Relaxed structures: Fm-3m NaI(100) on P63/mmc SrAgP(10-12)

5 cells of NaI(100) on 2 of SrAgP(10-12), with [011] along [1-210]; the film is strained by −0.5% and −2.6% in the plane and +0.9% along its normal. The learned potential PET-MAD placed the film on the substrate, for up to three pairs of terminations. DFT then relaxed up to 6 Å on each side of the interface, with the rest of the substrate held and the rest of the film rigid, and the same atoms of each slab alone.

The interface (32 Ag, 30 I, 30 Na, 32 P and 32 Sr atoms), relaxed in r2SCAN+rVV10:
156
Lattice="4.394 0 0 0 22.4503 0 0 0 53.76" pbc="T T F"
Ag 2.199 1.333 7.224
P 0.003 6.691 7.247
Ag 2.199 12.558 7.224
P 0.003 17.916 7.247
Sr 2.199 4.588 7.394
Sr 2.199 15.813 7.394
Sr 4.393 9.913 7.638
Sr 4.393 21.139 7.638
P 0.003 1.975 7.873
Ag 2.2 7.655 7.877
P 0.003 13.2 7.873
Ag 2.2 18.88 7.877
Ag 0.002 3.762 9.742
Ag 0.002 14.987 9.742
P 2.199 9.411 9.825
P 2.199 20.636 9.825
Sr 0 6.971 10.294
Sr 0 18.197 10.294
Sr 2.196 1.386 10.359
Sr 2.196 12.611 10.359
P 2.198 4.546 10.772
Ag 0.003 10.215 10.802
P 2.198 15.772 10.772
Ag 0.003 21.44 10.802
P 0 0.702 12.628
Ag 2.197 6.314 12.628
P 0 11.927 12.628
Ag 2.197 17.539 12.628
Sr 0 3.938 13.095
Sr 2.197 9.55 13.095
Sr 0 15.163 13.095
Sr 2.197 20.776 13.095
Ag 2.197 1.562 13.561
P 0 7.174 13.561
Ag 2.197 12.787 13.561
P 0 18.399 13.561
P 2.197 3.282 15.426
Ag 0 8.894 15.426
P 2.197 14.507 15.426
Ag 0 20.119 15.426
Sr 0 0.905 15.892
Sr 2.197 6.518 15.892
Sr 0 12.13 15.892
Sr 2.197 17.743 15.892
Ag 0 4.142 16.358
P 2.197 9.754 16.358
Ag 0 15.367 16.358
P 2.197 20.979 16.358
Ag 2.197 0.249 18.223
P 0 5.861 18.223
Ag 2.197 11.474 18.223
P 0 17.087 18.223
Sr 2.197 3.485 18.689
Sr 0 9.098 18.689
Sr 2.197 14.71 18.689
Sr 0 20.323 18.689
P 0 1.109 19.155
Ag 2.197 6.721 19.155
P 0 12.334 19.155
Ag 2.197 17.947 19.155
Ag 0 2.829 21.02
P 2.197 8.441 21.02
Ag 0 14.054 21.02
P 2.197 19.667 21.02
Sr 2.197 0.453 21.486
Sr 0 6.065 21.486
Sr 2.197 11.678 21.486
Sr 0 17.29 21.486
P 2.197 3.689 21.952
Ag 0 9.302 21.952
P 2.197 14.914 21.952
Ag 0 20.527 21.952
Ag 2.197 5.378 23.792
P 0 11.057 23.834
Ag 2.197 16.598 23.824
P 0 22.326 23.764
Sr 0 2.997 24.245
Sr 2.197 19.87 24.241
Sr 2.197 8.623 24.267
Sr 0 14.23 24.321
P 4.394 6.17 24.736
Ag 2.197 0.613 24.82
Ag 2.197 11.854 24.844
P 0 17.427 24.782
Ag 4.393 7.894 26.61
Ag 0 19.247 26.591
P 2.196 2.446 26.669
P 2.197 13.687 26.688
Sr 2.196 5.618 26.945
Sr 2.197 16.969 26.999
Sr 4.393 22.337 27.101
Sr 4.393 10.942 27.181
P 2.196 20.278 27.213
P 2.196 8.835 27.315
Ag 4.393 3.057 27.487
Ag 0 14.141 27.57
I 4.393 5.219 29.739
Na 2.195 2.602 29.862
Na 2.195 7.818 29.983
I 4.391 17.998 30.006
Na 2.195 20.471 30.02
I 4.392 0.419 30.417
I 4.392 9.837 30.632
Na 2.194 11.886 30.669
I 4.391 13.979 30.67
Na 2.194 16.053 30.837
I 2.193 2.839 33.447
I 2.193 7.274 33.487
I 2.193 20.717 33.494
Na 4.39 0.569 33.608
Na 4.39 5.063 33.612
Na 4.389 18.542 33.648
Na 4.389 9.527 33.734
I 2.193 11.804 33.8
Na 4.389 14.009 33.815
I 2.192 16.307 33.801
I 4.389 0.565 36.886
Na 2.192 2.81 36.886
I 4.389 5.055 36.886
Na 2.192 7.3 36.886
I 4.389 9.545 36.886
Na 2.192 11.79 36.886
I 4.389 14.035 36.886
Na 2.192 16.28 36.886
I 4.389 18.525 36.886
Na 2.192 20.77 36.886
Na 4.389 0.565 40.106
I 2.192 2.81 40.106
Na 4.389 5.055 40.106
I 2.192 7.3 40.106
Na 4.389 9.545 40.106
I 2.192 11.79 40.106
Na 4.389 14.035 40.106
I 2.192 16.28 40.106
Na 4.389 18.525 40.106
I 2.192 20.77 40.106
I 4.392 0.565 43.281
I 4.392 5.055 43.281
I 4.392 9.545 43.281
I 4.392 14.035 43.281
I 4.392 18.526 43.281
Na 2.202 2.813 43.351
Na 2.202 7.303 43.351
Na 2.202 11.793 43.351
Na 2.202 16.283 43.351
Na 2.202 20.773 43.351
Na 0.004 0.565 46.394
Na 0.004 5.055 46.394
Na 0.004 9.545 46.394
Na 0.004 14.035 46.394
Na 0.004 18.525 46.394
I 2.199 2.809 46.584
I 2.199 7.299 46.584
I 2.199 11.789 46.584
I 2.199 16.279 46.584
I 2.199 20.769 46.584

The strained slab of Fm-3m NaI(100) alone (30 I and 30 Na atoms), relaxed in r2SCAN+rVV10:
60
Lattice="4.394 0 0 0 22.4503 0 0 0 30.24" pbc="T T F"
I 4.392 0.59 7.034
I 0.002 5.081 7.037
I 0 9.575 7.038
I 0.009 14.064 7.035
I 4.391 18.553 7.036
Na 2.202 2.838 7.222
Na 2.198 7.326 7.216
Na 2.203 11.818 7.222
Na 2.217 16.305 7.227
Na 2.196 20.8 7.218
Na 4.39 5.087 10.249
Na 4.386 18.558 10.248
Na 4.388 0.594 10.254
I 2.192 2.839 10.331
I 2.191 7.332 10.331
Na 4.389 9.579 10.257
I 2.19 11.823 10.332
Na 4.389 14.068 10.254
I 2.189 16.313 10.333
I 2.191 20.803 10.332
I 4.386 0.597 13.508
Na 2.189 2.842 13.508
I 4.386 5.087 13.508
Na 2.189 7.332 13.508
I 4.386 9.577 13.508
Na 2.189 11.822 13.508
I 4.386 14.067 13.508
Na 2.189 16.312 13.508
I 4.386 18.557 13.508
Na 2.189 20.802 13.508
Na 4.386 0.597 16.727
I 2.189 2.842 16.727
Na 4.386 5.087 16.727
I 2.189 7.332 16.727
Na 4.386 9.577 16.727
I 2.189 11.822 16.727
Na 4.386 14.067 16.727
I 2.189 16.312 16.727
Na 4.386 18.557 16.727
I 2.189 20.802 16.727
I 4.39 0.597 19.902
I 4.39 5.087 19.902
I 4.39 9.577 19.902
I 4.39 14.067 19.902
I 4.39 18.557 19.902
Na 2.199 2.844 19.973
Na 2.199 7.335 19.973
Na 2.199 11.825 19.973
Na 2.199 16.315 19.973
Na 2.199 20.805 19.973
Na 0.001 0.596 23.015
Na 0.001 5.086 23.015
Na 0.001 9.576 23.015
Na 0.001 14.066 23.015
Na 0.001 18.556 23.015
I 2.196 2.84 23.206
I 2.196 7.33 23.206
I 2.196 11.82 23.206
I 2.196 16.311 23.206
I 2.196 20.8 23.206
